Relaxed structures from a DFT study of the etch step (*O)3SiH + HCl(g) → (*O)3SiCl + H2(g) (HCl replacing H) on α-cristobalite SiO2(101) with 4.9 single silanols per nm²

They can include metastable forms, forms that only their symmetry keeps from distorting, and reference structures, such as a clean host or a free molecule. Many lattices were held, and may come from another functional. Learned potentials proposed many of the starting structures, and made any amorphous part.

A slab (1 Cl, 15 H, 63 O and 32 Si atoms), relaxed in r2SCAN+rVV10 with the first 40 atoms held:
111
Lattice="12.8567 0 0 -2.0524 12.6918 0 0 0 25" pbc="T T F"
H 7.08 2.814 6
H 3.353 5.987 6
H -0.375 9.16 6
H 8.755 12.333 6
H 1.73 0.184 6.474
H 10.859 3.357 6.474
H 7.132 6.53 6.474
H 3.405 9.703 6.474
O 5.86 1.102 7.332
O 2.133 4.275 7.332
O 11.262 7.448 7.332
O 7.535 10.621 7.332
Si 6.589 2.542 7.355
Si 2.862 5.715 7.355
Si -0.866 8.888 7.355
Si 8.264 12.061 7.355
Si 2.254 0.294 7.843
O 9.266 0.518 7.774
Si 11.383 3.467 7.843
O 5.539 3.691 7.774
Si 7.656 6.64 7.843
O 1.812 6.864 7.774
Si 3.929 9.813 7.843
O 10.942 10.037 7.774
O 0 2.816 7.898
O 9.129 5.989 7.898
O 5.402 9.162 7.898
O 1.675 12.335 7.898
Si 5.232 0.017 8.345
O 2.383 1.84 8.29
Si 1.505 3.19 8.345
O 11.512 5.013 8.29
Si 10.634 6.363 8.345
O 7.785 8.186 8.29
Si 6.907 9.536 8.345
O 4.058 11.358 8.29
O 7.806 2.577 8.414
O 4.078 5.75 8.414
O 0.351 8.923 8.414
O 9.48 12.096 8.414
Si 9.109 1.722 8.849
O 10.41 2.677 8.866
Si 5.378 4.891 8.853
O 6.679 5.849 8.866
Si 1.65 8.065 8.855
O 2.955 9.02 8.868
Si 10.778 11.238 8.852
O -0.772 12.19 8.868
O 5.262 0.641 9.834
O 1.536 3.838 9.82
O 10.669 7.018 9.816
O 6.897 10.164 9.836
O 5.193 4.294 10.344
O 10.554 10.668 10.347
O 8.937 1.151 10.35
O 1.443 7.498 10.354
O 0.114 2.145 11.229
O 9.178 5.366 11.201
Si 9.984 6.772 11.25
Si 4.593 0.394 11.278
Si 0.872 3.577 11.262
O 5.465 8.536 11.328
Si 6.269 9.938 11.304
O 1.764 11.666 11.263
O 3.574 1.602 11.608
O -0.165 4.768 11.599
O 8.976 7.984 11.585
O 5.274 11.17 11.658
Si 9.436 1.402 11.871
Si 5.674 4.514 11.877
Si 1.928 7.675 11.891
Si 11.064 10.855 11.873
O -0.32 10.223 12.041
O 10.892 0.768 12.139
O 7.151 3.908 12.126
O 3.396 7.046 12.098
O 9.561 2.97 12.225
O 5.786 6.081 12.23
O 2.05 9.235 12.304
O -1.653 12.417 12.267
O 5.754 0.427 12.413
Si 12.447 1.117 12.377
O 2.037 3.61 12.386
Si 8.69 4.325 12.35
O 11.14 6.764 12.381
Si 4.929 7.441 12.409
O 7.454 9.971 12.401
Si 1.208 10.61 12.367
Si 3.351 2.737 12.746
Si -0.402 5.894 12.742
O 8.362 0.66 12.829
O 4.631 3.722 12.83
O 0.874 6.885 12.834
Si 8.759 9.084 12.758
O 10.037 10.074 12.846
Si 5.068 12.333 12.759
O -0.174 1.811 13.833
O 8.918 5.022 13.808
O 1.348 11.308 13.834
O 5.052 8.016 13.915
H 9.824 4.979 14.15
H 0.734 1.774 14.168
O 2.987 2.024 14.166
O -0.77 5.175 14.157
O 8.43 8.346 14.166
H -0.385 4.309 14.332
H 8.706 7.426 14.264
H 5.933 8.22 14.252
H 3.393 1.17 14.352
H 2.074 11 14.386
Cl 4.841 11.511 14.608

A slab (1 Cl, 15 H, 63 O and 32 Si atoms), relaxed in r2SCAN+rVV10 with the first 40 atoms held:
111
Lattice="12.8567 0 0 -2.0524 12.6918 0 0 0 25" pbc="T T F"
H 7.08 2.814 6
H 3.353 5.987 6
H -0.375 9.16 6
H 8.755 12.333 6
H 1.73 0.184 6.474
H 10.859 3.357 6.474
H 7.132 6.53 6.474
H 3.405 9.703 6.474
O 5.86 1.102 7.332
O 2.133 4.275 7.332
O 11.262 7.448 7.332
O 7.535 10.621 7.332
Si 6.589 2.542 7.355
Si 2.862 5.715 7.355
Si -0.866 8.888 7.355
Si 8.264 12.061 7.355
Si 2.254 0.295 7.843
O 9.267 0.518 7.774
Si 11.383 3.467 7.843
O 5.539 3.691 7.774
Si 7.656 6.64 7.843
O 1.812 6.864 7.774
Si 3.929 9.813 7.843
O 10.941 10.037 7.774
O 0 2.816 7.898
O 9.129 5.989 7.898
O 5.402 9.162 7.898
O 1.675 12.335 7.898
Si 5.232 0.017 8.345
O 2.383 1.84 8.29
Si 1.505 3.19 8.345
O 11.512 5.013 8.29
Si 10.634 6.363 8.345
O 7.785 8.186 8.29
Si 6.907 9.536 8.345
O 4.058 11.358 8.29
O 7.806 2.577 8.414
O 4.078 5.75 8.414
O 0.351 8.923 8.414
O 9.481 12.096 8.414
Si 9.109 1.721 8.849
Si 10.778 11.239 8.847
O 10.409 2.677 8.865
Si 5.377 4.892 8.854
O 6.679 5.848 8.866
Si 1.648 8.066 8.853
O 2.954 9.019 8.868
O -0.77 12.189 8.867
O 5.268 0.627 9.841
O 1.551 3.842 9.817
O 10.65 7.008 9.824
O 6.924 10.156 9.837
O 8.943 1.135 10.347
O 5.177 4.309 10.348
O 10.549 10.666 10.336
O 1.428 7.506 10.353
O 0.152 2.122 11.204
Si 4.635 0.374 11.298
Si 0.896 3.56 11.258
O 9.214 5.35 11.253
Si 10.007 6.762 11.282
O 5.483 8.513 11.31
Si 6.31 9.905 11.304
O 1.821 11.638 11.304
O 3.606 1.567 11.64
O -0.151 4.734 11.608
O 9.001 7.968 11.648
O 5.3 11.127 11.659
Si 11.096 10.847 11.846
Si 9.468 1.374 11.862
Si 5.686 4.493 11.877
Si 1.941 7.646 11.882
O 3.418 7.022 12.027
O -0.297 10.175 11.969
O 10.931 0.742 12.102
O 7.16 3.867 12.064
O 9.576 2.938 12.223
O -1.594 12.406 12.243
O 5.797 6.053 12.279
O 2.058 9.197 12.349
O 5.811 0.409 12.418
Si 12.484 1.095 12.351
O 2.063 3.586 12.379
Si 8.691 4.286 12.364
O 11.193 6.754 12.38
Si 4.945 7.417 12.384
O 7.474 9.922 12.417
Si 1.215 10.576 12.363
O 8.418 0.607 12.83
Si 3.372 2.718 12.759
O 4.655 3.696 12.838
Si -0.372 5.861 12.754
O 0.918 6.837 12.839
Si 8.815 9.093 12.809
O 10.078 10.1 12.844
Si 5.115 12.295 12.754
O -0.15 1.793 13.808
O 1.327 11.318 13.812
O 8.807 4.915 13.851
O 5.159 7.965 13.896
H 0.757 1.767 14.148
H 4.948 8.884 14.099
O 3 2.022 14.186
O -0.717 5.147 14.172
H 9.692 5.084 14.199
H -0.43 4.234 14.291
O 8.7 8.455 14.285
H 3.427 1.182 14.387
H 7.972 7.849 14.456
H 1.262 10.771 14.6
Cl 4.903 11.433 14.597
